Relaxed structures: Pm-3m Sc3InN(111) on R3m MoS2(0001)

1 cell of Sc3InN(111) on 4 of MoS2(0001), with [1-10] along [1-210]; the film is strained by +0.9% and +0.9% in the plane and −0.3% along its normal. The learned potential PET-MAD placed the film on the substrate, for up to three pairs of terminations. DFT then relaxed up to 6 Å on each side of the interface, with the rest of the substrate held and the rest of the film rigid, and the same atoms of each slab alone.

The strained slab of Pm-3m Sc3InN(111) alone (5 In, 5 N and 15 Sc atoms), relaxed in r2SCAN+rVV10:
25
Lattice="6.3551 0 0 -3.1776 5.5037 0 0 0 25.6" pbc="T T F"
Sc 3.18 0.06 7.22
Sc 1.649 2.712 7.225
Sc 4.712 2.713 7.22
In 3.18 5.498 7.249
N 3.181 1.828 8.576
Sc 1.596 0.913 9.825
Sc 4.766 0.913 9.823
In 0.003 3.663 9.769
Sc 3.18 3.658 9.825
N -3.175 5.497 11.099
Sc 0.004 1.828 12.385
In 3.181 1.829 12.385
Sc -1.586 4.581 12.386
Sc 1.591 4.58 12.385
N 0.003 3.66 13.645
In 3.181 5.495 14.881
Sc 1.594 2.741 14.97
Sc 4.768 2.745 14.972
Sc 0.006 5.497 14.971
N 3.181 1.822 16.203
In 0.005 3.658 17.398
Sc 1.561 0.883 17.602
Sc 4.808 0.891 17.594
Sc 3.178 3.699 17.6
N 3.178 5.494 18.374

The interface (5 In, 16 Mo, 5 N, 32 S and 15 Sc atoms), relaxed in r2SCAN+rVV10:
73
Lattice="6.3551 0 0 -3.1776 5.5037 0 0 0 48" pbc="T T F"
S 1.587 0.926 6.959
S 4.764 0.926 6.959
S -0.002 3.678 6.959
S 3.175 3.678 6.959
Mo -0.002 0.008 8.514
Mo 3.175 0.008 8.514
Mo -1.591 2.76 8.514
Mo 1.586 2.76 8.514
S 1.587 0.927 10.068
S 4.764 0.927 10.068
S -0.002 3.679 10.068
S 3.176 3.679 10.068
S 0 0 13.103
S 3.178 0 13.103
S -1.589 2.752 13.103
S 1.589 2.752 13.103
Mo 0 1.835 14.657
Mo 3.178 1.835 14.657
Mo -1.589 4.586 14.657
Mo 1.589 4.586 14.657
S 0 0 16.212
S 3.178 0 16.212
S -1.589 2.752 16.212
S 1.589 2.752 16.212
S 0 1.835 19.305
S 3.178 1.835 19.305
S -1.589 4.586 19.305
S 1.589 4.586 19.305
Mo 1.589 0.917 20.859
Mo 4.766 0.917 20.859
Mo 0 3.669 20.859
Mo 3.178 3.669 20.859
S 0 1.835 22.415
S 3.178 1.835 22.415
S -1.589 4.586 22.415
S 1.589 4.586 22.415
S 3.176 3.65 25.443
S 1.593 0.917 25.45
S 4.774 0.908 25.465
S 0.004 3.659 25.51
Mo 3.169 0.025 27.011
Mo 1.626 2.731 27.011
Mo 4.731 2.741 27.011
Mo -3.154 5.471 27.011
S 1.584 0.907 28.619
S 4.781 0.903 28.595
S 3.179 3.666 28.629
S 0.003 3.663 28.744
Sc -1.541 2.757 30.663
Sc 1.553 2.757 30.669
Sc 0.005 5.441 30.678
In 3.18 5.486 31.147
N 3.184 1.822 31.238
N 0.004 3.645 32.117
Sc 0.004 1.821 33.432
Sc -1.575 4.555 33.435
Sc 1.583 4.556 33.435
In 3.181 1.807 33.516
N 3.179 5.481 34.741
Sc 1.591 0.893 35.999
Sc 4.771 0.893 35.998
In 0.003 3.645 35.998
Sc 3.181 3.644 35.998
N 3.183 1.808 37.267
Sc 1.596 2.727 38.538
Sc 4.772 2.725 38.536
Sc 0.003 5.477 38.538
In 3.183 5.48 38.576
N 0.006 3.638 39.813
Sc 0.007 1.876 41.079
Sc -1.527 4.526 41.073
Sc 1.539 4.532 41.072
In 3.186 1.813 41.153

The strained slab of Pm-3m Sc3InN(111) alone (5 In, 5 N and 15 Sc atoms), relaxed in r2SCAN+rVV10:
25
Lattice="6.3551 0 0 -3.1776 5.5037 0 0 0 25.6" pbc="T T F"
N 3.185 1.802 7.265
Sc 1.623 2.704 8.015
Sc 4.749 2.703 8.01
Sc 0.007 5.5 8.01
In 3.185 5.471 8.12
N 0.007 3.637 9.385
Sc 0.008 1.802 10.629
Sc -1.583 4.555 10.627
Sc 1.597 4.555 10.628
In 3.185 1.802 10.701
N 3.185 5.472 11.946
Sc 1.596 0.886 13.218
Sc 4.776 0.886 13.217
In 0.008 3.638 13.217
Sc 3.185 3.637 13.217
N 3.188 1.801 14.486
Sc 1.6 2.72 15.757
Sc 4.776 2.718 15.755
Sc 0.008 5.47 15.757
In 3.188 5.473 15.795
N 0.011 3.631 17.032
Sc 0.011 1.869 18.298
Sc -1.523 4.519 18.293
Sc 1.544 4.525 18.292
In 3.191 1.806 18.372
